Relaxed point defects in SnV4O12 (C2)

Each is one defect in a periodic cell, named by the atoms that it adds and removes. Nearby atoms may have rearranged, and its site needn't be the most stable one. Unless it was free, the lattice is the bulk crystal's, which may come from another functional.

Rh in place of one Sn atom (O48RhSn3V16, charge +1), loosely relaxed in r2SCAN:
68
Lattice="-10.2141 0 -0.0885 -2.0557 8.9005 5.4945 2.0557 8.9005 -5.4945" pbc="T T T"
Rh 1.986 8.979 -5.386
O -2.045 8.415 -4.367
O -5.291 7.892 -3.891
O -7.796 8.881 -3.502
O -7.411 6.19 -2.92
V -6.674 7.829 -2.878
O -2.356 10.613 -2.764
V -6.997 4.496 -2.75
V -1.173 4.763 -2.717
V -1.941 9.068 -2.68
O -0.862 6.333 -2.585
O -5.462 13.146 -2.054
O -5.547 4.467 -1.938
O -0.434 9.017 -1.845
O -8.137 3.657 -1.74
O -8.143 12.739 -1.669
O -3.11 8.288 -1.541
O -6.268 8.144 -1.192
O -1.138 4.083 -1.048
O -0.989 12.832 -0.972
O -3.659 14.89 -0.361
O -8.624 1.176 -0.276
O -8.779 7.426 -0.291
O -8.636 10.3 -0.302
O -3.536 11.93 -0.264
V -8.099 2.772 -0.152
O -3.627 3.006 -0.226
O -3.732 5.918 -0.174
V -8.058 11.875 -0.154
V -7.281 16.21 -0.174
Sn -4.981 13.361 -0.084
O -9.243 16.192 -0.122
V -3.159 16.523 -0.115
V -3.071 7.488 0.006
Sn -10.199 8.929 0.021
O -6.593 14.702 0.037
Sn -5.075 4.388 0.125
V -1.973 3.147 0.171
V -7.163 7.353 0.15
O -6.429 11.869 0.233
V -1.924 11.997 0.233
O -6.469 2.85 0.272
O -6.654 5.735 0.273
O -1.258 1.649 0.365
O -1.428 7.504 0.435
O -1.562 16.615 0.374
O -1.306 10.443 0.52
O -9.06 3.587 1.032
O -3.961 8.436 1.147
O -8.971 12.734 1.133
O -6.974 8.249 1.611
O -1.971 4.012 1.71
O -1.955 12.951 1.702
O -4.699 13.508 1.904
O -9.593 8.951 1.966
O -4.696 4.458 2.09
O -9.175 6.039 2.352
V -8.991 4.467 2.619
O -4.239 10.777 2.658
V -8.111 9.061 2.784
V -3.984 9.196 2.816
V -3.178 4.679 2.866
O -7.74 10.617 2.894
O -2.938 6.26 2.977
O -2.557 8.981 3.706
O -5.318 8.525 3.875
O -10.629 7.074 4.088
O -8.245 8.329 4.456

Rh in place of one Sn atom (O48RhSn3V16, charge +3, atomic moments summing to 1.8 μB), loosely relaxed in r2SCAN:
68
Lattice="-10.2141 0 -0.0885 -2.0557 8.9005 5.4945 2.0557 8.9005 -5.4945" pbc="T T T"
Rh 1.94 8.98 -5.405
O -2.049 8.414 -4.394
O -5.279 7.922 -3.882
O -7.835 8.854 -3.543
O -7.363 6.179 -2.953
V -6.682 7.815 -2.89
O -2.38 10.619 -2.784
V -6.99 4.462 -2.747
V -1.163 4.78 -2.726
V -1.969 9.079 -2.68
O -0.893 6.359 -2.625
O -5.469 13.156 -2.042
O -5.546 4.417 -1.932
O -0.476 9.022 -1.838
O -8.14 3.644 -1.72
O -8.142 12.731 -1.661
O -3.148 8.297 -1.552
O -6.313 8.159 -1.224
O -1.122 4.081 -1.037
O -0.99 12.89 -0.997
O -8.664 1.141 -0.267
O -8.809 7.405 -0.282
O -8.636 10.274 -0.315
O -3.516 11.926 -0.267
O -3.686 14.886 -0.327
O -3.563 3.048 -0.195
O -3.731 5.914 -0.203
V -8.065 11.846 -0.155
O -9.203 16.266 -0.168
V -8.097 2.759 -0.147
Sn -4.999 13.299 -0.074
V -7.217 16.224 -0.139
V -3.187 16.49 -0.094
V -3.093 7.486 -0.024
Sn -10.209 8.931 0.026
Sn -5.083 4.401 0.13
V -7.191 7.35 0.141
O -6.586 14.704 0.066
V -1.93 3.194 0.202
O -6.437 11.833 0.244
V -1.904 12.026 0.219
O -6.477 2.851 0.285
O -6.658 5.74 0.254
O -1.194 1.631 0.406
O -1.468 7.523 0.438
O -1.545 16.621 0.374
O -1.282 10.479 0.513
O -9.058 3.577 1.014
O -4.024 8.418 1.143
O -8.979 12.695 1.147
O -6.989 8.247 1.599
O -1.936 4.104 1.693
O -1.949 12.973 1.698
O -4.682 13.459 1.908
O -9.609 8.948 1.978
O -4.657 4.487 2.087
O -9.205 6.028 2.372
V -8.999 4.459 2.626
O -4.191 10.678 2.692
V -8.12 9.046 2.779
V -4.011 9.086 2.798
V -3.16 4.763 2.87
O -7.734 10.595 2.903
O -2.982 6.361 3.011
O -2.493 9.007 3.726
O -5.306 8.471 3.866
O -10.59 7.17 4.076
O -8.176 8.289 4.472

Rh in place of one Sn atom (O48RhSn3V16, charge -3, atomic moments summing to 1.9 μB), relaxed in r2SCAN:
68
Lattice="-10.2141 0 -0.0885 -2.0557 8.9005 5.4945 2.0557 8.9005 -5.4945" pbc="T T T"
O -1.939 8.24 -4.418
O -5.034 8.299 -3.891
O -7.731 8.846 -3.614
O -7.472 6.06 -2.993
O -2.397 10.535 -2.956
V -7.059 4.513 -2.847
V -6.279 9.018 -2.794
V -1.965 8.991 -2.808
V -1.126 4.561 -2.718
O -6.002 10.61 -2.615
O -0.698 6.098 -2.501
O -5.551 4.464 -2.026
O -0.466 8.952 -1.971
O -5.56 13.441 -2.024
O -8.225 3.731 -1.75
O -3.131 8.197 -1.672
O -8.253 12.707 -1.718
O -1.108 3.756 -1.111
O -6.245 8.19 -1.137
O -1.14 12.665 -1.101
O -8.753 1.328 -0.377
O -8.816 7.382 -0.385
O -8.725 10.243 -0.401
O -3.584 14.698 -0.378
O -8.813 16.308 -0.369
O -3.708 2.877 -0.339
O -3.635 5.764 -0.319
O -3.717 11.859 -0.304
V -8.173 2.882 -0.186
V -8.141 11.838 -0.211
V -3.029 16.321 -0.177
Sn -5.12 4.324 -0.051
V -3.055 7.355 -0.14
V -7.178 7.346 0.041
Sn -0.01 8.86 -0.005
Sn -5.119 13.384 -0.047
Rh -0.011 17.758 0.003
V -2.056 2.899 0.098
V -2.085 11.849 0.118
V -7.209 16.316 0.074
O -6.52 2.869 0.248
O -6.616 5.75 0.229
O -6.509 11.853 0.216
O -1.468 1.349 0.308
O -1.416 7.381 0.286
O -1.498 10.254 0.309
O -6.655 14.694 0.284
O -1.428 16.317 0.274
O -9.128 3.742 1.014
O -3.973 8.218 1.034
O -9.097 12.653 1
O -2.015 3.773 1.649
O -7.096 8.196 1.567
O -1.979 12.72 1.625
O -4.698 4.456 1.927
O -9.762 8.94 1.872
O -4.675 13.444 1.931
O -9.544 6.08 2.399
O -4.248 10.616 2.524
V -9.109 4.546 2.622
V -3.194 4.534 2.749
V -8.263 8.987 2.706
V -3.95 9.029 2.7
O -2.816 6.09 2.904
O -7.839 10.534 2.855
O -2.501 8.877 3.53
O -5.2 8.301 3.786
O -8.298 8.23 4.312

Rh in place of one Sn atom (O48RhSn3V16, charge -2, atomic moments summing to 1 μB), relaxed in r2SCAN:
68
Lattice="-10.2141 0 -0.0885 -2.0557 8.9005 5.4945 2.0557 8.9005 -5.4945" pbc="T T T"
O -1.905 8.288 -4.442
O -5.014 8.283 -3.86
O -7.731 8.793 -3.648
O -7.487 6.047 -2.947
O -2.351 10.547 -2.908
V -7.051 4.507 -2.837
V -6.29 9.009 -2.81
V -1.942 8.995 -2.803
V -1.125 4.541 -2.718
O -6.017 10.602 -2.687
O -0.723 6.09 -2.557
O -5.549 4.46 -2.016
O -0.446 8.921 -1.966
O -5.54 13.387 -2.025
O -8.211 3.698 -1.751
O -3.108 8.194 -1.671
O -8.228 12.698 -1.714
O -1.111 3.808 -1.083
O -6.258 8.253 -1.13
O -1.117 12.686 -1.074
O -8.802 7.377 -0.374
O -8.723 10.251 -0.39
O -8.741 1.331 -0.335
O -3.703 2.887 -0.347
O -3.635 5.782 -0.313
O -3.699 11.861 -0.321
O -3.605 14.712 -0.345
O -8.789 16.29 -0.345
V -8.16 2.886 -0.175
V -8.144 11.842 -0.2
V -3.022 16.322 -0.179
V -3.049 7.367 -0.134
Sn -5.107 4.339 -0.042
V -7.165 7.366 0.046
Sn -0.001 8.849 0
Sn -5.107 13.364 -0.043
Rh 0.001 17.741 -0.001
V -2.055 2.886 0.088
V -2.07 11.84 0.112
V -7.188 16.322 0.088
O -6.582 5.781 0.229
O -6.516 11.86 0.234
O -1.478 1.33 0.251
O -6.511 2.885 0.259
O -1.412 7.375 0.287
O -1.493 10.249 0.302
O -6.609 14.709 0.26
O -1.42 16.29 0.252
O -9.102 3.81 0.994
O -3.955 8.256 1.041
O -9.097 12.684 0.986
O -7.104 8.196 1.582
O -1.986 12.693 1.628
O -2.003 3.7 1.664
O -4.666 4.455 1.931
O -9.767 8.922 1.877
O -4.673 13.383 1.938
O -9.489 6.091 2.466
V -9.088 4.543 2.631
O -4.199 10.603 2.595
V -3.162 4.508 2.75
V -8.271 8.998 2.712
V -3.923 9.011 2.721
O -7.862 10.551 2.815
O -2.729 6.05 2.855
O -2.481 8.8 3.558
O -5.2 8.284 3.771
O -8.305 8.291 4.35

Rh in place of one Sn atom (O48RhSn3V16, atomic moments summing to 0.9 μB), relaxed in r2SCAN:
68
Lattice="-10.2141 0 -0.0885 -2.0557 8.9005 5.4945 2.0557 8.9005 -5.4945" pbc="T T T"
O -1.883 8.299 -4.466
O -5.035 8.269 -3.861
O -7.789 8.829 -3.688
O -7.465 6.05 -2.92
O -2.353 10.54 -2.903
V -7.057 4.498 -2.823
V -6.304 8.984 -2.808
V -1.939 8.993 -2.796
V -1.122 4.547 -2.726
O -6.032 10.566 -2.701
O -0.743 6.1 -2.574
O -5.556 4.419 -2.008
O -0.444 8.926 -1.972
O -5.539 13.387 -2.011
O -8.222 3.676 -1.718
O -3.104 8.194 -1.667
O -8.22 12.716 -1.712
O -6.266 8.266 -1.152
O -1.121 3.801 -1.071
O -1.112 12.705 -1.081
O -8.796 7.372 -0.377
O -8.722 10.261 -0.395
O -8.77 1.29 -0.296
O -3.671 2.88 -0.328
O -3.63 5.781 -0.314
O -3.686 11.873 -0.326
O -3.596 14.743 -0.299
O -8.845 16.313 -0.305
V -8.173 2.873 -0.16
V -8.155 11.85 -0.192
V -3.002 16.33 -0.156
V -3.036 7.358 -0.135
Sn -10.21 8.851 -0.093
Rh -10.211 17.736 -0.078
Sn -5.102 4.341 -0.04
V -7.166 7.363 0.048
Sn -5.104 13.35 -0.037
V -2.03 2.878 0.091
V -2.057 11.848 0.104
V -7.203 16.334 0.085
O -1.432 1.296 0.241
O -6.571 5.786 0.227
O -6.527 11.875 0.242
O -6.607 14.749 0.237
O -1.363 16.316 0.241
O -6.532 2.882 0.26
O -1.403 7.366 0.28
O -1.488 10.258 0.296
O -9.083 3.809 0.992
O -9.102 12.694 0.999
O -3.928 8.255 1.073
O -1.984 3.698 1.641
O -7.107 8.194 1.583
O -1.989 12.7 1.632
O -4.651 4.427 1.929
O -9.768 8.924 1.875
O -4.669 13.368 1.936
O -9.466 6.11 2.486
V -9.085 4.559 2.645
O -4.186 10.549 2.617
V -3.153 4.517 2.746
V -8.278 8.991 2.708
V -3.895 8.972 2.733
O -2.753 6.071 2.845
O -7.867 10.539 2.818
O -2.414 8.842 3.62
O -5.165 8.251 3.784
O -8.337 8.295 4.378

Rh in place of one Sn atom (O48RhSn3V16, charge +2, atomic moments summing to 0.9 μB), loosely relaxed in r2SCAN:
68
Lattice="-10.2141 0 -0.0885 -2.0557 8.9005 5.4945 2.0557 8.9005 -5.4945" pbc="T T T"
Rh 1.975 8.975 -5.412
O -2.047 8.409 -4.376
O -5.292 7.896 -3.878
O -7.824 8.874 -3.545
O -7.401 6.189 -2.928
V -6.689 7.822 -2.893
O -2.372 10.619 -2.774
V -6.999 4.484 -2.749
V -1.163 4.768 -2.718
V -1.958 9.077 -2.678
O -0.865 6.341 -2.6
O -5.46 13.152 -2.048
O -5.551 4.452 -1.937
O -0.457 9.022 -1.845
O -8.142 3.651 -1.73
O -8.138 12.748 -1.665
O -3.131 8.3 -1.54
O -6.298 8.164 -1.222
O -1.139 4.075 -1.045
O -0.992 12.852 -0.985
O -8.625 1.159 -0.265
O -8.794 7.424 -0.291
O -8.646 10.301 -0.313
O -3.531 11.928 -0.264
O -3.665 14.888 -0.341
O -3.609 3.026 -0.22
O -3.732 5.923 -0.189
V -8.062 11.872 -0.156
V -7.258 16.215 -0.162
V -8.099 2.771 -0.148
Sn -4.988 13.336 -0.078
O -9.237 16.179 -0.134
V -3.168 16.504 -0.094
V -3.081 7.489 -0.007
Sn -10.206 8.935 0.019
Sn -5.079 4.396 0.127
V -7.177 7.362 0.14
O -6.575 14.712 0.052
V -1.962 3.16 0.186
O -6.435 11.858 0.24
V -1.918 12.005 0.226
O -6.475 2.859 0.279
O -6.65 5.751 0.259
O -1.253 1.635 0.378
O -1.448 7.51 0.433
O -1.55 16.596 0.369
O -1.313 10.447 0.514
O -9.058 3.589 1.024
O -8.975 12.727 1.138
O -3.989 8.424 1.164
O -6.986 8.258 1.6
O -1.964 4.047 1.704
O -1.951 12.949 1.703
O -4.686 13.481 1.908
O -9.612 8.954 1.967
O -4.68 4.484 2.089
O -9.173 6.044 2.362
V -8.988 4.471 2.622
O -4.177 10.712 2.684
V -8.126 9.059 2.778
V -3.98 9.127 2.819
V -3.17 4.719 2.869
O -7.748 10.611 2.894
O -2.949 6.309 2.997
O -2.475 8.987 3.729
O -5.29 8.501 3.871
O -10.61 7.079 4.094
O -8.226 8.323 4.459

Hf in place of one V atom (HfO48Sn4V15, charge -1), loosely relaxed in r2SCAN:
68
Lattice="-10.2141 0 -0.0885 -2.0557 8.9005 5.4945 2.0557 8.9005 -5.4945" pbc="T T T"
O -2.004 8.06 -4.601
O -4.973 8.451 -3.987
O -7.686 8.864 -3.62
O -2.475 10.36 -3.04
V -2.089 8.802 -2.946
V -6.202 9.113 -2.808
O -5.947 10.696 -2.777
O -0.209 5.789 -2.613
V -1.033 13.329 -2.611
V -7.05 4.83 -2.513
O -7.098 6.461 -2.211
O -0.574 8.68 -2.197
O -5.533 13.435 -2.01
O -5.582 4.267 -1.849
O -3.199 7.968 -1.78
O -8.296 3.977 -1.519
O -8.233 12.9 -1.545
O -1.169 3.669 -1.076
O -6.19 8.559 -1.081
O -1.028 12.456 -1.016
O -8.805 7.293 -0.476
O -9.028 10.254 -0.527
O -8.877 1.498 -0.355
O -3.699 11.79 -0.419
O -3.422 14.57 -0.432
O -8.672 16.387 -0.377
O -3.573 5.626 -0.277
O -3.745 2.829 -0.218
V -3.024 7.224 -0.203
V -7.141 7.367 -0.185
Sn -0.036 8.741 -0.231
V -2.975 16.181 -0.232
Sn -5.059 13.333 -0.055
V -7.018 16.55 -0.058
Sn -10.189 17.748 -0.095
V -8.293 3.062 -0.022
V -2.096 2.849 0.143
Sn -5.124 4.327 0.13
O -1.377 7.189 0.112
O -1.725 9.93 0.089
V -2.113 11.581 0.052
O -6.281 15.051 0.144
Hf -8.301 11.898 0.208
O -1.55 1.255 0.307
O -6.422 5.909 0.342
O -1.366 16.26 0.269
O -6.658 3.012 0.426
O -6.42 12.031 0.44
O -3.904 8.093 1.029
O -9.246 3.914 1.123
O -9.211 13.337 1.312
O -7.254 8.246 1.401
O -1.976 3.692 1.672
O -9.916 8.738 1.728
O -1.962 12.239 1.666
O -4.437 13.517 1.898
O -4.598 4.395 2.078
O -8.216 10.718 2.132
V -8.423 9.09 2.419
O -4.378 10.451 2.438
V -3.934 8.918 2.633
O -9.464 6.259 2.7
V -2.987 13.263 2.748
V -9.167 4.677 2.813
O -2.684 5.967 3.092
O -2.467 8.904 3.508
O -5.119 8.127 3.734
O -8.342 8.662 4.178

Hf in place of one V atom (HfO48Sn4V15, charge +1), loosely relaxed in r2SCAN:
68
Lattice="-10.2141 0 -0.0885 -2.0557 8.9005 5.4945 2.0557 8.9005 -5.4945" pbc="T T T"
O -1.779 8.182 -4.399
O -4.973 8.53 -3.874
O -7.629 9.117 -3.724
V -7.077 4.82 -2.867
O -7.306 6.408 -2.944
O -2.295 10.44 -2.902
V -6.212 9.228 -2.832
V -1.186 4.457 -2.703
V -1.845 8.904 -2.741
O -5.922 10.882 -2.663
Hf -6.955 12.669 -2.672
V -1.173 13.192 -2.739
O -0.813 6.014 -2.55
O -5.612 4.544 -2.053
O -5.257 13.702 -2.026
O -0.383 8.885 -1.851
O -8.339 4.083 -1.807
O -8.771 12.481 -1.836
O -3.043 8.093 -1.659
O -6.282 8.516 -1.219
O -1.158 3.657 -1.097
O -1.273 12.466 -1.062
O -8.81 1.453 -0.672
O -3.808 2.81 -0.443
V -8.305 3.055 -0.391
O -3.515 5.618 -0.385
O -8.595 16.4 -0.367
O -8.708 7.448 -0.289
O -3.87 11.76 -0.287
O -6.737 12.179 -0.346
V -8.463 11.976 -0.213
Sn -5.126 4.368 -0.09
V -3.003 7.215 -0.148
O -8.926 10.36 -0.084
O -3.414 14.589 -0.115
V -2.871 16.192 -0.053
V -2.176 2.757 -0.001
V -7.066 7.539 0.05
O -1.562 1.176 0.14
O -6.701 3.068 0.143
Sn -0.057 8.786 0.142
V -2.227 11.676 0.142
Sn -5.076 13.401 0.054
V -6.984 16.476 0.116
O -6.405 5.994 0.19
O -1.22 16.226 0.314
O -1.393 7.252 0.37
O -1.653 10.089 0.4
O -6.374 14.937 0.453
O -9.282 3.719 0.872
O -9.168 13.037 0.941
O -4.053 8.004 0.996
O -2.116 3.523 1.55
O -7.004 8.398 1.573
O -2.101 12.574 1.637
O -4.705 4.328 1.888
O -9.723 8.688 2.006
O -4.775 13.219 2.02
O -4.447 10.322 2.508
V -4.01 8.782 2.639
V -8.225 9.079 2.73
O -8.071 10.677 2.748
O -2.755 5.814 2.921
O -8.497 5.655 3.174
O -2.47 8.731 3.384
O -5.093 8.003 3.856
O -8.114 8.435 4.429
Sn -12.201 8.852 5.248

Hf in place of one V atom (HfO48Sn4V15, charge +3), loosely relaxed in r2SCAN:
68
Lattice="-10.2141 0 -0.0885 -2.0557 8.9005 5.4945 2.0557 8.9005 -5.4945" pbc="T T T"
O -1.97 8.547 -4.39
O -5.013 8.209 -3.943
O -7.509 9.139 -3.68
O -7.5 6.223 -3.127
V -6.064 9.075 -2.857
O -5.399 10.67 -2.792
O -2.362 10.848 -2.805
V -1.572 13.281 -2.776
V -1.985 9.261 -2.741
V -1.024 4.706 -2.468
O -5.593 4.509 -2.297
O -0.67 6.259 -2.347
O -6.789 13.575 -2.213
O -8.253 3.784 -2.062
O -7.669 12.451 -1.969
O -0.493 9.118 -1.942
O -3.17 8.443 -1.664
O -5.419 13.359 -1.676
O -6.22 8.284 -1.282
O -1.37 12.851 -1.058
O -0.997 3.923 -0.831
O -8.763 1.236 -0.741
V -8.17 2.808 -0.637
O -3.647 3.006 -0.45
O -8.802 7.481 -0.463
Sn -5.073 4.451 -0.375
O -3.686 5.903 -0.398
O -8.726 10.355 -0.406
O -8.858 16.242 -0.325
V -3.127 7.51 -0.171
V -8.048 11.882 -0.245
V -7.183 7.373 -0.081
O -3.776 11.895 -0.071
O -6.526 2.898 0.035
Sn -0.037 8.944 0.014
O -3.813 14.825 0.028
V -7.229 16.163 0.05
V -3.158 16.396 0.003
O -6.709 5.714 0.104
V -2.067 2.987 0.174
O -1.436 1.426 0.323
O -1.51 7.536 0.291
V -2.111 11.961 0.258
O -1.409 10.432 0.435
O -6.774 14.567 0.418
O -1.515 16.386 0.419
O -6.535 11.802 0.48
Sn -5.147 13.326 0.475
O -9.112 12.89 0.688
O -8.813 3.551 0.759
O -4.109 8.304 1.002
O -7.078 8.165 1.462
O -2.038 12.88 1.733
O -2.28 3.733 1.756
O -5.221 4.272 1.774
O -9.704 8.746 1.857
Hf -7.186 3.568 1.968
O -4.68 13.471 2.391
V -9.146 13.577 2.372
O -3.384 5.956 2.725
V -8.233 8.855 2.702
V -4.135 8.935 2.714
O -4.462 10.501 2.66
O -7.928 10.408 2.949
O -2.636 8.747 3.505
O -5.299 8.164 3.89
O -8.314 7.936 4.286
Sn -2.115 8.84 5.441

Hf in place of one V atom (HfO48Sn4V15, atomic moments summing to 0.9 μB), loosely relaxed in r2SCAN:
68
Lattice="-10.2141 0 -0.0885 -2.0557 8.9005 5.4945 2.0557 8.9005 -5.4945" pbc="T T T"
O -1.922 8.223 -4.511
O -4.983 8.449 -3.849
O -7.71 8.924 -3.589
O -7.271 6.137 -3.002
O -2.322 10.544 -3.017
V -1.946 8.987 -2.882
V -7.003 4.562 -2.833
V -6.236 9.152 -2.763
O -0.731 5.996 -2.656
V -1.028 13.39 -2.709
O -6.001 10.739 -2.633
O -0.427 8.882 -2.103
O -5.533 4.362 -1.99
O -5.613 13.561 -1.955
O -8.246 3.868 -1.735
O -3.094 8.207 -1.724
O -8.432 12.852 -1.601
O -1.133 3.706 -1.107
O -6.171 8.399 -1.112
O -1.15 12.585 -1.096
O -8.799 1.429 -0.356
O -3.578 5.734 -0.432
O -8.699 7.405 -0.434
O -8.809 10.265 -0.423
O -3.747 11.777 -0.371
O -3.697 2.891 -0.277
O -3.565 14.636 -0.271
O -8.67 16.359 -0.321
V -8.204 3.014 -0.211
V -3 7.309 -0.227
V -8.254 11.865 -0.192
Sn 0.001 8.793 -0.144
Sn -5.14 13.288 -0.056
V -2.999 16.221 -0.148
Sn -10.184 17.73 -0.074
Sn -5.092 4.39 -0.018
V -2.057 2.874 0.103
O -1.353 7.259 0.146
V -7.083 7.489 0.051
V -2.12 11.719 0.061
O -6.464 5.924 0.25
O -1.552 10.119 0.209
O -6.617 11.871 0.216
V -7.057 16.354 0.194
O -1.514 1.282 0.288
O -6.587 3.033 0.3
O -1.371 16.245 0.302
O -6.537 14.762 0.463
O -9.167 3.954 0.862
O -3.899 8.111 1.029
O -9.162 12.638 1.064
O -1.909 3.745 1.628
O -7.101 8.369 1.574
O -2.019 12.536 1.6
O -9.945 8.738 1.803
O -4.562 4.542 1.932
O -4.67 13.239 1.914
O -4.348 10.433 2.507
Hf -9.287 4.87 2.607
O -9.217 6.824 2.593
V -8.42 8.715 2.749
V -3.922 8.894 2.668
V -3.18 13.342 2.727
O -2.58 6.002 2.998
O -8.355 10.311 2.99
O -2.448 8.857 3.53
O -5.096 8.101 3.78
O -8.103 8.181 4.484

Hf in place of one V atom (HfO48Sn4V15, charge +2, atomic moments summing to 0.8 μB), loosely relaxed in r2SCAN:
68
Lattice="-10.2141 0 -0.0885 -2.0557 8.9005 5.4945 2.0557 8.9005 -5.4945" pbc="T T T"
O -1.777 8.14 -4.391
O -4.971 8.453 -3.855
O -7.643 9.034 -3.735
V -7.088 4.82 -2.876
O -7.337 6.403 -2.942
O -2.286 10.418 -2.889
V -6.233 9.153 -2.849
V -1.827 8.886 -2.732
O -5.953 10.83 -2.711
Hf -6.935 12.562 -2.71
V -1.249 13.173 -2.731
V -1.142 4.453 -2.616
O -0.733 5.998 -2.484
O -5.624 4.568 -2.055
O -5.217 13.689 -2.137
O -8.358 4.057 -1.842
O -0.364 8.88 -1.841
O -8.711 12.492 -1.845
O -3.016 8.068 -1.651
O -6.284 8.491 -1.227
O -1.133 3.649 -1.019
O -1.284 12.468 -1.04
O -8.849 1.452 -0.648
O -3.814 2.803 -0.445
V -8.332 3.053 -0.413
O -6.668 12.224 -0.389
O -8.581 16.418 -0.408
O -3.511 5.61 -0.342
O -8.707 7.449 -0.258
O -3.896 11.765 -0.266
V -8.416 11.987 -0.21
Sn -5.129 4.361 -0.097
V -2.993 7.21 -0.126
O -8.898 10.383 -0.106
O -3.461 14.552 -0.143
V -2.893 16.163 -0.067
V -2.194 2.741 0.037
O -6.727 3.062 0.107
V -7.063 7.532 0.065
Sn -10.266 8.796 0.06
V -6.979 16.496 0.085
O -1.579 1.159 0.165
O -6.423 5.981 0.216
V -2.235 11.679 0.162
Sn -5.058 13.364 0.222
O -6.37 14.915 0.265
O -1.24 16.191 0.288
O -1.387 7.266 0.405
O -1.648 10.101 0.408
O -9.282 3.754 0.874
O -9.136 13.053 0.914
O -4.066 8.018 0.985
O -2.165 3.493 1.597
O -6.993 8.406 1.583
O -2.124 12.565 1.661
O -4.788 4.285 1.896
O -9.692 8.741 2.006
O -4.777 13.266 2.167
O -4.459 10.328 2.506
V -4.038 8.785 2.631
V -8.196 9.153 2.717
O -8.03 10.75 2.676
O -2.843 5.798 2.917
O -8.273 5.671 2.995
O -2.495 8.719 3.37
O -5.119 8.001 3.859
O -8.132 8.507 4.425
Sn -2.02 8.831 5.316

Co in place of one Sn atom (CoO48Sn3V16, charge -1, atomic moments summing to 3.9 μB), relaxed in r2SCAN:
68
Lattice="-10.2141 0 -0.0885 -2.0557 8.9005 5.4945 2.0557 8.9005 -5.4945" pbc="T T T"
O -1.923 8.294 -4.429
O -5.074 8.277 -3.893
O -7.796 8.857 -3.771
O -7.411 6.095 -2.96
V -6.351 8.986 -2.856
O -2.346 10.55 -2.88
V -7.033 4.535 -2.844
V -1.945 8.996 -2.777
V -1.13 4.535 -2.723
O -6.055 10.559 -2.689
O -0.757 6.09 -2.569
O -5.537 4.436 -2.024
O -0.443 8.912 -1.96
O -5.54 13.36 -2.023
O -8.214 3.747 -1.75
O -8.226 12.702 -1.716
O -3.112 8.203 -1.64
O -6.3 8.252 -1.187
O -1.115 3.803 -1.079
O -1.12 12.687 -1.075
O -8.812 7.359 -0.374
O -8.733 10.255 -0.389
O -8.788 16.315 -0.363
O -8.783 1.37 -0.347
O -3.692 2.879 -0.338
O -3.63 5.775 -0.312
O -3.695 11.862 -0.325
O -3.626 14.739 -0.325
V -8.182 2.909 -0.193
V -8.153 11.843 -0.196
V -3.037 7.352 -0.115
V -3.024 16.332 -0.136
Sn -5.107 4.332 -0.047
V -7.173 7.361 0.027
Sn -0.001 8.845 0.006
Sn -5.11 13.352 -0.042
Co -0.003 17.741 -0.001
V -2.046 2.883 0.093
V -2.068 11.834 0.109
V -7.195 16.318 0.054
O -1.463 1.335 0.232
O -6.536 2.889 0.238
O -6.572 5.786 0.208
O -6.524 11.856 0.233
O -6.615 14.715 0.244
O -1.399 7.352 0.289
O -1.498 10.242 0.307
O -1.429 16.308 0.277
O -9.101 3.823 0.994
O -9.095 12.698 0.991
O -3.92 8.22 1.109
O -7.102 8.193 1.562
O -1.992 12.698 1.624
O -2.003 3.693 1.662
O -4.668 4.441 1.927
O -9.768 8.918 1.881
O -4.678 13.352 1.937
O -9.458 6.106 2.49
V -9.087 4.549 2.638
O -4.125 10.56 2.578
V -8.266 8.986 2.701
V -3.17 4.506 2.751
V -3.858 8.983 2.764
O -7.852 10.534 2.811
O -2.75 6.054 2.858
O -2.415 8.833 3.673
O -5.14 8.294 3.812
O -8.288 8.277 4.352

Co in place of one Sn atom (CoO48Sn3V16, charge +1, atomic moments summing to 1.8 μB), loosely relaxed in r2SCAN:
68
Lattice="-10.2141 0 -0.0885 -2.0557 8.9005 5.4945 2.0557 8.9005 -5.4945" pbc="T T T"
O -1.843 8.339 -4.474
O -5.094 8.28 -3.882
O -7.858 8.811 -3.804
O -7.442 6.056 -2.916
O -2.396 10.526 -2.877
V -7.074 4.492 -2.817
V -6.386 8.951 -2.844
V -1.95 8.991 -2.775
V -1.125 4.572 -2.733
O -6.139 10.534 -2.702
O -0.753 6.123 -2.563
O -5.576 4.367 -2.004
O -0.451 8.95 -1.962
O -5.54 13.404 -2.013
O -8.251 3.666 -1.706
O -3.108 8.167 -1.657
O -8.223 12.746 -1.71
O -6.315 8.241 -1.202
O -1.123 3.783 -1.084
O -1.099 12.695 -1.099
O -8.817 7.362 -0.37
O -8.717 10.273 -0.401
O -8.879 1.245 -0.267
O -3.636 2.846 -0.326
O -3.636 5.76 -0.297
O -3.683 11.914 -0.328
O -3.568 14.798 -0.282
O -8.928 16.412 -0.332
V -8.218 2.838 -0.166
V -8.159 11.866 -0.192
V -3.03 7.334 -0.122
V -2.953 16.372 -0.137
Sn -5.107 4.303 -0.044
V -7.184 7.334 0.034
Sn 0 8.869 0
Sn -5.107 13.389 -0.044
V -7.26 16.372 0.05
Co 0 17.754 0.001
V -1.995 2.839 0.078
V -2.055 11.865 0.102
O -1.334 1.245 0.182
O -6.578 2.845 0.238
O -6.58 5.759 0.21
O -6.531 11.913 0.239
O -6.647 14.797 0.197
O -1.285 16.413 0.245
O -1.397 7.36 0.281
O -1.5 10.271 0.314
O -9.091 3.783 0.994
O -9.114 12.696 1.008
O -3.898 8.241 1.114
O -1.962 3.668 1.617
O -7.105 8.167 1.568
O -1.991 12.746 1.62
O -4.637 4.365 1.916
O -9.764 8.948 1.874
O -4.673 13.4 1.925
O -9.461 6.123 2.47
V -9.087 4.572 2.644
O -4.075 10.533 2.614
V -3.139 4.493 2.728
V -8.264 8.991 2.686
O -2.774 6.058 2.827
V -3.827 8.95 2.756
O -7.818 10.528 2.786
O -2.355 8.814 3.718
O -5.119 8.279 3.794
O -8.371 8.339 4.384
